Relaxed structures: Cmcm TaB(010) on F-43m ZnSe(110)

9 cells of TaB(010) on 4 of ZnSe(110), with [10-3] along [1-1-1]; the film is strained by −0.4% and −2.5% in the plane and +0.9% along its normal. The learned potential PET-MAD placed the film on the substrate, for up to three pairs of terminations. DFT then relaxed up to 6 Å on each side of the interface, with the rest of the substrate held and the rest of the film rigid, and the same atoms of each slab alone.

The interface (54 B, 40 Se, 54 Ta and 40 Zn atoms), relaxed in r2SCAN+rVV10:
188
Lattice="7.9828 5.6447 0 -7.9828 5.6447 0 0 0 44.8" pbc="T T F"
Se -3.995 4.356 6.628
Se -0.003 4.356 6.628
Se 3.988 4.356 6.628
Se -0.003 10.001 6.628
Zn -2 3.236 7.261
Zn 1.991 3.236 7.261
Zn -2 8.88 7.261
Zn 1.991 8.88 7.261
Zn -3.991 5.633 8.697
Zn 0.001 5.633 8.697
Zn 3.992 5.633 8.697
Zn 0.001 11.277 8.697
Se -5.988 7.052 8.798
Se -1.996 7.052 8.798
Se 1.995 7.052 8.798
Se 5.987 7.052 8.798
Zn -1.994 2.833 10.797
Zn 1.997 2.833 10.797
Se -3.991 4.252 10.753
Se 0 4.252 10.753
Se 3.992 4.252 10.753
Zn -1.994 8.478 10.797
Zn 1.997 8.478 10.797
Se 0 9.897 10.753
Zn 0 0 12.767
Se -1.996 1.411 12.767
Se 1.996 1.411 12.767
Zn -3.991 5.645 12.767
Zn 0 5.645 12.767
Zn 3.991 5.645 12.767
Se -1.996 7.056 12.767
Se 1.996 7.056 12.767
Zn -1.996 2.822 14.762
Zn 1.996 2.822 14.762
Se -3.991 4.234 14.762
Se 0 4.234 14.762
Se 3.991 4.233 14.762
Zn -1.996 8.467 14.762
Zn 1.996 8.467 14.762
Se 0 9.878 14.762
Zn 0 0 16.758
Se -1.996 1.411 16.758
Se 1.996 1.411 16.758
Zn -3.991 5.645 16.758
Zn 0 5.645 16.758
Zn 3.991 5.645 16.758
Se -1.996 7.056 16.758
Se 1.996 7.056 16.758
Zn -1.996 2.822 18.754
Zn 1.996 2.822 18.754
Se -3.991 4.234 18.754
Se 0 4.234 18.754
Se 3.991 4.233 18.754
Zn -1.996 8.467 18.754
Zn 1.996 8.467 18.754
Se 0 9.878 18.754
Zn -4.017 5.694 20.694
Zn 0.061 5.687 20.699
Se -1.981 7.023 20.724
Se 1.964 1.416 20.766
Zn 3.999 5.622 20.755
Zn 7.957 5.644 20.766
Se 2.043 7.077 20.753
Se 5.972 7.059 20.761
Zn -2.011 2.998 22.618
Se 3.981 4.172 22.715
Se 0.026 4.278 22.651
Se -4.02 4.376 22.722
Zn -2.004 8.421 22.687
Zn 2.033 8.537 22.711
Zn 1.944 2.773 22.803
Se -0.022 9.842 22.759
Se -2.199 1.865 24.764
Zn 4.611 5.331 24.78
Se 1.771 7.133 24.765
Zn 0.422 5.053 24.943
Se 1.68 1.653 25.098
Zn -3.793 4.798 25.139
Se -2.092 7.554 25.154
Zn -0.315 10.138 25.186
Ta -0.657 0.998 26.843
Ta -3.306 2.915 26.877
Ta 5.533 4.067 26.943
Ta -6.016 4.797 26.906
Ta -1.584 5.427 26.937
Ta 2.843 5.974 26.859
Ta -4.227 7.264 26.929
Ta 0.229 7.912 26.866
Ta 1.121 3.481 26.974
B -1.106 3.206 27.738
B 5.085 6.31 27.735
B 2.451 8.234 27.735
B 3.308 3.799 27.755
B -3.78 5.106 27.793
B 0.659 5.716 27.761
B -0.236 10.091 27.791
B 1.538 1.288 27.857
B -1.994 7.572 27.879
B -2.002 1.935 28.66
B 2.435 2.556 28.75
B -4.668 3.835 28.693
B -0.232 4.459 28.691
B 4.199 5.07 28.686
B -7.333 5.689 28.735
B 1.56 6.965 28.674
B -1.106 8.836 28.744
B -2.892 6.326 28.759
Ta 0.201 2.254 29.508
Ta -2.446 4.131 29.496
Ta 1.988 4.769 29.503
Ta 6.421 5.389 29.493
Ta -5.106 6.007 29.532
Ta -0.654 6.637 29.52
Ta 3.77 7.271 29.491
Ta -3.339 8.529 29.526
Ta 1.101 9.15 29.499
Ta -2.006 1.938 31.346
Ta -4.665 3.817 31.348
Ta -0.228 4.446 31.347
Ta 4.206 5.075 31.347
Ta 1.55 6.959 31.349
Ta 2.425 2.567 31.351
Ta -7.327 5.698 31.353
Ta -2.885 6.325 31.353
Ta -1.118 8.84 31.353
B 0.214 2.251 32.101
B -2.447 4.133 32.101
B 1.988 4.76 32.101
B 6.423 5.387 32.101
B -5.108 6.014 32.101
B -0.673 6.641 32.101
B 3.762 7.269 32.101
B -3.334 8.523 32.101
B 1.101 9.15 32.101
B -0.673 0.998 33.128
B -3.334 2.879 33.128
B 1.101 3.506 33.128
B 5.536 4.134 33.128
B -5.994 4.761 33.128
B -1.56 5.388 33.128
B 2.875 6.015 33.128
B -4.221 7.27 33.128
B 0.214 7.897 33.128
Ta 1.545 1.312 33.875
Ta -1.116 3.193 33.875
Ta 3.319 3.82 33.875
Ta -3.777 5.075 33.875
Ta 0.658 5.702 33.875
Ta 5.093 6.329 33.875
Ta -2.003 7.584 33.875
Ta 2.432 8.211 33.875
Ta -0.229 10.092 33.875
Ta -0.672 0.995 35.693
Ta -3.333 2.877 35.693
Ta 1.102 3.504 35.693
Ta 5.537 4.131 35.693
Ta -5.994 4.758 35.693
Ta -1.559 5.385 35.693
Ta 2.876 6.013 35.693
Ta -4.22 7.267 35.693
Ta 0.215 7.894 35.693
B 1.546 1.309 36.471
B -1.115 3.191 36.471
B 3.32 3.818 36.471
B -3.776 5.073 36.471
B 0.659 5.7 36.471
B 5.093 6.327 36.471
B -2.002 7.581 36.471
B 2.432 8.208 36.471
B -0.228 10.09 36.471
B -2.002 1.936 37.425
B 2.432 2.564 37.425
B -4.663 3.818 37.425
B -0.228 4.445 37.425
B 4.207 5.072 37.425
B -7.324 5.7 37.425
B -2.889 6.327 37.425
B 1.546 6.954 37.425
B -1.115 8.835 37.425
Ta 0.213 2.25 38.221
Ta -2.448 4.132 38.221
Ta 1.987 4.759 38.221
Ta 6.421 5.386 38.221
Ta -5.109 6.014 38.221
Ta -0.674 6.641 38.221
Ta 3.761 7.268 38.221
Ta -3.335 8.522 38.221
Ta 1.1 9.149 38.221

The strained slab of Cmcm TaB(010) alone (54 B and 54 Ta atoms), relaxed in r2SCAN+rVV10:
108
Lattice="7.9828 5.6447 0 -7.9828 5.6447 0 0 0 25.6" pbc="T T F"
Ta -0.674 1.004 7.144
Ta -3.335 2.886 7.144
Ta 1.1 3.513 7.144
Ta 5.535 4.14 7.144
Ta -5.996 4.767 7.144
Ta -1.561 5.394 7.144
Ta 2.874 6.021 7.144
Ta -4.221 7.276 7.144
Ta 0.213 7.903 7.144
B 1.544 1.317 7.935
B -1.117 3.199 7.935
B 3.318 3.826 7.934
B -3.778 5.081 7.935
B 0.657 5.708 7.935
B 5.092 6.335 7.934
B -2.004 7.589 7.935
B 2.431 8.217 7.935
B -0.23 10.098 7.935
B -2.004 1.945 8.878
B 2.431 2.572 8.878
B -4.665 3.826 8.878
B -0.23 4.453 8.879
B 4.205 5.08 8.878
B -7.326 5.708 8.879
B -2.891 6.335 8.879
B 1.544 6.962 8.879
B -1.117 8.844 8.879
Ta 0.213 2.258 9.683
Ta -2.448 4.14 9.683
Ta 1.987 4.767 9.683
Ta 6.422 5.394 9.683
Ta -5.109 6.021 9.683
Ta -0.674 6.649 9.683
Ta 3.761 7.276 9.683
Ta -3.335 8.53 9.683
Ta 1.1 9.157 9.683
Ta -2.004 1.945 11.546
Ta 2.431 2.572 11.546
Ta -4.665 3.826 11.546
Ta -0.23 4.453 11.546
Ta 4.205 5.081 11.546
Ta -7.326 5.708 11.546
Ta -2.891 6.335 11.546
Ta 1.544 6.962 11.546
Ta -1.117 8.844 11.546
B 0.213 2.258 12.289
B -2.448 4.139 12.289
B 1.987 4.767 12.289
B 6.422 5.394 12.289
B -5.109 6.021 12.289
B -0.674 6.648 12.289
B 3.761 7.275 12.289
B -3.335 8.53 12.289
B 1.1 9.157 12.289
B -0.673 1.004 13.317
B -3.334 2.886 13.317
B 1.101 3.513 13.317
B 5.535 4.14 13.317
B -5.995 4.768 13.317
B -1.56 5.395 13.317
B 2.874 6.022 13.317
B -4.221 7.276 13.317
B 0.214 7.904 13.317
Ta 1.544 1.318 14.063
Ta -1.117 3.2 14.063
Ta 3.318 3.827 14.063
Ta -3.778 5.081 14.063
Ta 0.657 5.709 14.063
Ta 5.092 6.336 14.063
Ta -2.004 7.59 14.063
Ta 2.431 8.217 14.063
Ta -0.23 10.099 14.063
Ta -0.672 1.002 15.881
Ta -3.333 2.883 15.881
Ta 1.101 3.51 15.881
Ta 5.536 4.138 15.881
Ta -5.994 4.765 15.881
Ta -1.559 5.392 15.881
Ta 2.875 6.019 15.881
Ta -4.22 7.274 15.881
Ta 0.214 7.901 15.881
B 1.545 1.316 16.66
B -1.116 3.198 16.66
B 3.319 3.825 16.66
B -3.777 5.079 16.66
B 0.658 5.706 16.66
B 5.093 6.333 16.66
B -2.003 7.588 16.66
B 2.432 8.215 16.66
B -0.229 10.097 16.66
B -2.003 1.943 17.614
B 2.432 2.57 17.614
B -4.664 3.825 17.614
B -0.229 4.452 17.614
B 4.206 5.079 17.614
B -7.325 5.706 17.614
B -2.89 6.333 17.614
B 1.545 6.96 17.614
B -1.116 8.842 17.614
Ta 0.212 2.257 18.41
Ta -2.449 4.139 18.41
Ta 1.986 4.766 18.41
Ta 6.421 5.393 18.41
Ta -5.11 6.02 18.41
Ta -0.675 6.648 18.41
Ta 3.76 7.275 18.41
Ta -3.336 8.529 18.41
Ta 1.099 9.156 18.41

The interface (54 B, 40 Se, 54 Ta and 40 Zn atoms), relaxed in r2SCAN+rVV10:
188
Lattice="7.9828 5.6447 0 -7.9828 5.6447 0 0 0 44.8" pbc="T T F"
Se -3.995 4.356 6.555
Se -0.003 4.356 6.555
Se 3.988 4.356 6.555
Se -0.003 10.001 6.555
Zn -2 3.236 7.188
Zn 1.991 3.236 7.188
Zn -2 8.88 7.188
Zn 1.991 8.88 7.188
Zn -3.991 5.633 8.624
Zn 0.001 5.633 8.624
Zn 3.992 5.633 8.624
Zn 0.001 11.277 8.624
Se -5.988 7.052 8.725
Se -1.996 7.052 8.725
Se 1.995 7.052 8.725
Se 5.987 7.052 8.725
Zn -1.994 2.833 10.724
Zn 1.997 2.833 10.724
Se -3.991 4.252 10.68
Se 0 4.252 10.68
Se 3.992 4.252 10.68
Zn -1.994 8.478 10.724
Zn 1.997 8.478 10.724
Se 0 9.897 10.68
Zn 0 0 12.693
Se -1.996 1.411 12.693
Se 1.996 1.411 12.693
Zn -3.991 5.645 12.693
Zn 0 5.645 12.693
Zn 3.991 5.645 12.693
Se -1.996 7.056 12.693
Se 1.996 7.056 12.693
Zn -1.996 2.822 14.689
Zn 1.996 2.822 14.689
Se -3.991 4.234 14.689
Se 0 4.234 14.689
Se 3.991 4.233 14.689
Zn -1.996 8.467 14.689
Zn 1.996 8.467 14.689
Se 0 9.878 14.689
Zn 0 0 16.685
Se -1.996 1.411 16.685
Se 1.996 1.411 16.685
Zn -3.991 5.645 16.685
Zn 0 5.645 16.685
Zn 3.991 5.645 16.685
Se -1.996 7.056 16.685
Se 1.996 7.056 16.685
Zn -1.996 2.822 18.68
Zn 1.996 2.822 18.68
Se -3.991 4.234 18.68
Se 0 4.234 18.68
Se 3.991 4.233 18.68
Zn -1.996 8.467 18.68
Zn 1.996 8.467 18.68
Se 0 9.878 18.68
Se -5.98 7.008 20.639
Se -1.969 7.043 20.628
Se 1.983 7.026 20.627
Zn -3.957 5.642 20.687
Zn 0 5.604 20.716
Zn 3.979 5.629 20.703
Zn 7.95 5.661 20.675
Se 5.957 7.064 20.691
Zn 2 2.819 22.55
Zn -1.938 8.533 22.565
Zn 2.027 8.494 22.558
Zn -2.063 2.855 22.683
Se 0.005 4.141 22.684
Se 4.011 4.165 22.68
Se -4.035 4.272 22.716
Se 0.039 9.905 22.688
Se -1.944 6.753 24.178
Se 2.079 6.923 24.337
Se 5.927 6.966 24.599
Se 1.95 1.461 24.67
Zn 0.089 5.556 24.692
Zn 3.853 5.372 24.812
Zn -4.012 5.574 24.791
Zn -0.058 11.089 24.804
B 1.361 2.164 26.588
B 4.944 7.188 26.562
B -1.313 4.009 26.706
B 3.117 4.605 26.724
Ta -1.759 6.24 26.758
B 0.463 6.527 26.765
B -2.183 8.431 26.763
B 2.252 9.048 26.774
B -0.427 10.871 26.834
B -3.964 5.871 26.865
Ta 2.677 6.863 27.035
Ta -0.864 1.817 27.198
Ta -3.507 3.71 27.242
Ta 0.904 4.342 27.249
Ta -6.187 5.552 27.193
Ta -4.376 8.066 27.234
Ta 5.362 4.928 27.258
Ta 0.033 8.687 27.262
Ta 1.379 2.112 29.045
Ta -1.286 4.017 29.093
Ta 3.148 4.629 29.082
Ta -3.925 5.887 29.114
Ta 0.475 6.508 29.104
Ta 4.925 7.13 29.058
Ta -2.171 8.379 29.123
Ta 2.264 9.015 29.125
Ta -0.399 10.9 29.125
B -0.84 1.812 29.792
B -3.497 3.685 29.8
B 0.937 4.311 29.795
B 5.364 4.937 29.806
B -6.159 5.568 29.796
B 2.704 6.816 29.816
B -4.394 8.082 29.8
B 0.043 8.702 29.818
B -1.726 6.19 29.902
B 0.049 3.053 30.855
B 4.474 3.686 30.879
B -2.608 4.941 30.902
B 1.822 5.569 30.873
B 6.247 6.2 30.876
B -5.281 6.822 30.871
B -0.84 7.442 30.9
B 3.603 8.065 30.864
B 0.933 9.958 30.895
Ta 0.489 0.867 31.633
Ta -2.168 2.743 31.621
Ta 2.262 3.368 31.623
Ta -4.827 4.624 31.629
Ta -0.391 5.246 31.645
Ta 4.036 5.883 31.634
Ta 1.381 7.755 31.634
Ta -1.287 9.642 31.637
Ta -3.063 7.138 31.652
Ta 0.046 3.058 33.45
Ta 4.48 3.685 33.45
Ta -2.615 4.939 33.45
Ta 1.82 5.567 33.45
Ta 6.254 6.194 33.45
Ta -5.276 6.821 33.45
Ta -0.841 7.448 33.45
Ta 3.593 8.075 33.45
Ta 0.933 9.957 33.45
B 0.49 0.862 34.19
B -2.171 2.744 34.19
B 2.264 3.371 34.19
B -4.832 4.625 34.19
B -0.397 5.253 34.19
B 4.038 5.88 34.19
B -3.058 7.134 34.19
B 1.377 7.761 34.19
B -1.284 9.643 34.19
B 1.377 2.117 35.25
B -1.284 3.999 35.25
B 3.151 4.626 35.25
B -3.945 5.88 35.25
B 0.49 6.507 35.25
B 4.925 7.135 35.25
B -2.171 8.389 35.25
B 2.264 9.016 35.25
B -0.397 10.898 35.25
Ta -0.84 1.803 35.952
Ta -3.501 3.684 35.952
Ta 0.934 4.311 35.952
Ta 5.369 4.939 35.952
Ta -6.162 5.566 35.952
Ta -1.727 6.193 35.952
Ta 2.708 6.82 35.952
Ta -4.388 8.075 35.952
Ta 0.047 8.702 35.952
Ta 1.378 2.116 37.856
Ta -1.283 3.998 37.856
Ta 3.152 4.625 37.856
Ta -3.944 5.879 37.856
Ta 0.491 6.507 37.856
Ta 4.926 7.134 37.856
Ta -2.17 8.388 37.856
Ta 2.265 9.015 37.856
Ta -0.396 10.897 37.856
B -0.839 1.802 38.252
B -3.5 3.683 38.252
B 0.935 4.311 38.252
B 5.37 4.938 38.252
B -6.161 5.565 38.252
B -1.726 6.192 38.252
B 2.709 6.819 38.252
B -4.387 8.074 38.252
B 0.048 8.701 38.252

The strained slab of Cmcm TaB(010) alone (54 B and 54 Ta atoms), relaxed in r2SCAN+rVV10:
108
Lattice="7.9828 5.6447 0 -7.9828 5.6447 0 0 0 25.6" pbc="T T F"
B 1.159 2.526 7.005
B -1.502 4.407 7.005
B 2.933 5.035 7.005
B 7.368 5.662 7.005
B -4.163 6.289 7.005
B 0.272 6.916 7.005
B 4.707 7.543 7.005
B -2.389 8.797 7.005
B 2.046 9.425 7.005
Ta -1.059 2.212 7.451
Ta 3.376 2.84 7.451
Ta -3.72 4.094 7.451
Ta 0.715 4.721 7.451
Ta 5.15 5.348 7.451
Ta -6.38 5.976 7.451
Ta -1.946 6.603 7.451
Ta 2.489 7.23 7.451
Ta -0.172 9.111 7.451
Ta 1.159 2.526 9.367
Ta -1.502 4.408 9.368
Ta 2.933 5.035 9.367
Ta 7.368 5.662 9.367
Ta -4.163 6.289 9.367
Ta 0.272 6.916 9.368
Ta 4.707 7.544 9.367
Ta -2.389 8.798 9.367
Ta 2.046 9.425 9.368
B -1.059 2.213 10.065
B 3.376 2.84 10.065
B -3.72 4.094 10.065
B 0.715 4.721 10.065
B 5.15 5.348 10.065
B -6.381 5.976 10.065
B -1.946 6.603 10.065
B 2.489 7.23 10.065
B -0.172 9.112 10.065
B -0.172 3.467 11.144
B 4.263 4.094 11.144
B -2.833 5.349 11.144
B 1.602 5.976 11.144
B 6.037 6.603 11.144
B -5.494 7.23 11.144
B -1.059 7.857 11.144
B 3.376 8.484 11.144
B 0.715 10.366 11.144
Ta 0.272 1.272 11.896
Ta -2.389 3.153 11.896
Ta 2.046 3.78 11.896
Ta -5.05 5.035 11.896
Ta -0.615 5.662 11.896
Ta 3.819 6.289 11.896
Ta -3.276 7.544 11.896
Ta 1.159 8.171 11.896
Ta -1.502 10.053 11.896
Ta -0.172 3.467 13.712
Ta 4.263 4.094 13.712
Ta -2.833 5.349 13.712
Ta 1.602 5.976 13.712
Ta 6.037 6.603 13.712
Ta -5.494 7.23 13.712
Ta -1.059 7.858 13.712
Ta 3.376 8.485 13.712
Ta 0.715 10.366 13.712
B 0.273 1.272 14.452
B -2.388 3.153 14.452
B 2.046 3.78 14.452
B -5.049 5.035 14.452
B -0.614 5.662 14.452
B 3.82 6.289 14.452
B -3.275 7.544 14.452
B 1.16 8.171 14.452
B -1.501 10.052 14.452
B 1.16 2.526 15.512
B -1.501 4.408 15.512
B 2.934 5.035 15.512
B 7.368 5.662 15.512
B -4.162 6.29 15.512
B 0.273 6.917 15.512
B 4.707 7.544 15.512
B -2.388 8.798 15.512
B 2.047 9.425 15.512
Ta -1.057 2.212 16.214
Ta 3.378 2.839 16.214
Ta -3.718 4.094 16.214
Ta 0.717 4.721 16.214
Ta 5.152 5.348 16.214
Ta -6.379 5.975 16.214
Ta -1.944 6.603 16.214
Ta 2.491 7.23 16.214
Ta -0.17 9.111 16.214
Ta 1.161 2.526 18.118
Ta -1.5 4.407 18.118
Ta 2.935 5.035 18.118
Ta 7.369 5.662 18.118
Ta -4.161 6.289 18.118
Ta 0.274 6.916 18.118
Ta 4.709 7.543 18.118
Ta -2.387 8.798 18.118
Ta 2.048 9.425 18.118
B -1.057 2.211 18.514
B 3.378 2.838 18.514
B -3.718 4.093 18.514
B 0.717 4.72 18.514
B 5.152 5.347 18.514
B -6.379 5.974 18.514
B -1.944 6.602 18.514
B 2.491 7.229 18.514
B -0.17 9.11 18.514
